Relaxed structures: Fm-3m Au(111) on R-3m Sb(0001)

9 cells of Au(111) on 4 of Sb(0001), with [01-1] along [1-210]; the film is strained by −0.7% and −0.7% in the plane and +1.1% along its normal. The learned potential PET-MAD placed the film on the substrate, for up to three pairs of terminations. DFT then relaxed up to 6 Å on each side of the interface, with the rest of the substrate held and the rest of the film rigid, and the same atoms of each slab alone.

The interface (Au45Sb32), relaxed in r2SCAN+rVV10:
77
Lattice="8.6593 0 0 -4.3296 7.4992 0 0 0 38.4" pbc="T T F"
Sb 0.001 0.005 6.717
Sb 4.33 0.005 6.717
Sb -2.164 3.755 6.717
Sb 2.166 3.755 6.717
Sb 2.168 1.255 8.219
Sb 6.497 1.255 8.219
Sb 0.003 5.004 8.219
Sb 4.332 5.004 8.219
Sb 0.005 2.503 10.538
Sb 4.335 2.503 10.538
Sb -2.16 6.253 10.538
Sb 2.17 6.253 10.538
Sb 0 0 12.028
Sb 4.33 0 12.028
Sb -2.165 3.75 12.028
Sb 2.165 3.75 12.028
Sb 2.165 1.25 14.29
Sb 6.494 1.25 14.29
Sb 0 4.999 14.29
Sb 4.33 4.999 14.29
Sb -0.019 2.509 15.784
Sb 4.309 2.517 15.833
Sb -2.191 6.257 15.834
Sb 2.147 6.258 15.836
Sb -0.023 0.04 17.978
Sb -2.157 3.74 17.98
Sb 2.112 3.741 17.98
Sb 4.309 0.011 18.09
Sb 4.294 5.013 19.4
Sb 2.119 1.267 19.62
Sb 6.458 1.273 19.627
Sb -0.046 5.015 19.624
Au -0.065 2.485 22.106
Au 2.836 2.489 22.063
Au 5.701 2.492 22.07
Au -1.512 4.989 22.066
Au 1.394 4.985 22.073
Au 4.267 4.989 22.069
Au -2.943 7.477 22.055
Au -0.049 7.476 22.141
Au 2.828 7.474 22.07
Au -0.001 0.78 24.481
Au 2.881 0.783 24.511
Au 5.772 0.787 24.512
Au -1.461 3.291 24.482
Au 1.442 3.283 24.483
Au 4.318 3.286 24.465
Au -2.895 5.789 24.464
Au -0.006 5.778 24.514
Au 2.881 5.785 24.47
Au 1.507 1.578 26.854
Au 4.393 1.578 26.854
Au 7.279 1.578 26.854
Au 0.063 4.077 26.854
Au 2.95 4.077 26.854
Au 5.836 4.077 26.854
Au -1.38 6.577 26.854
Au 1.507 6.577 26.854
Au 4.393 6.577 26.854
Au 0.067 2.409 29.253
Au 2.954 2.409 29.253
Au 5.84 2.409 29.253
Au -1.376 4.909 29.253
Au 1.51 4.909 29.253
Au 4.397 4.909 29.253
Au -2.819 7.408 29.253
Au 0.067 7.408 29.253
Au 2.954 7.408 29.253
Au 0.067 0.744 31.711
Au 2.953 0.744 31.711
Au 5.839 0.744 31.711
Au -1.377 3.244 31.711
Au 1.51 3.244 31.711
Au 4.396 3.244 31.711
Au -2.82 5.744 31.711
Au 0.067 5.744 31.711
Au 2.953 5.744 31.711

The strained slab of Fm-3m Au(111) alone (Au45), relaxed in r2SCAN+rVV10:
45
Lattice="8.6593 0 0 -4.3296 7.4992 0 0 0 23.04" pbc="T T F"
Au -0.069 2.487 6.727
Au 2.817 2.487 6.727
Au 5.704 2.487 6.727
Au -1.513 4.987 6.727
Au 1.374 4.987 6.727
Au 4.26 4.987 6.727
Au -2.956 7.487 6.727
Au -0.069 7.487 6.727
Au 2.817 7.487 6.727
Au -0.06 0.814 9.142
Au 2.826 0.814 9.142
Au 5.713 0.814 9.142
Au -1.504 3.314 9.142
Au 1.383 3.314 9.142
Au 4.269 3.314 9.142
Au -2.947 5.814 9.142
Au -0.06 5.814 9.142
Au 2.826 5.814 9.142
Au 1.422 1.627 11.523
Au 4.309 1.627 11.523
Au 7.195 1.627 11.523
Au -0.021 4.126 11.523
Au 2.865 4.126 11.523
Au 5.752 4.126 11.523
Au -1.464 6.626 11.523
Au 1.422 6.626 11.523
Au 4.309 6.626 11.523
Au -0.017 2.458 13.922
Au 2.869 2.458 13.922
Au 5.756 2.458 13.922
Au -1.461 4.957 13.922
Au 1.426 4.957 13.922
Au 4.312 4.957 13.922
Au -2.904 7.457 13.922
Au -0.017 7.457 13.922
Au 2.869 7.457 13.922
Au -0.018 0.793 16.381
Au 2.869 0.793 16.381
Au 5.755 0.793 16.381
Au -1.461 3.293 16.381
Au 1.425 3.293 16.381
Au 4.312 3.293 16.381
Au -2.904 5.793 16.381
Au -0.018 5.793 16.381
Au 2.869 5.793 16.381
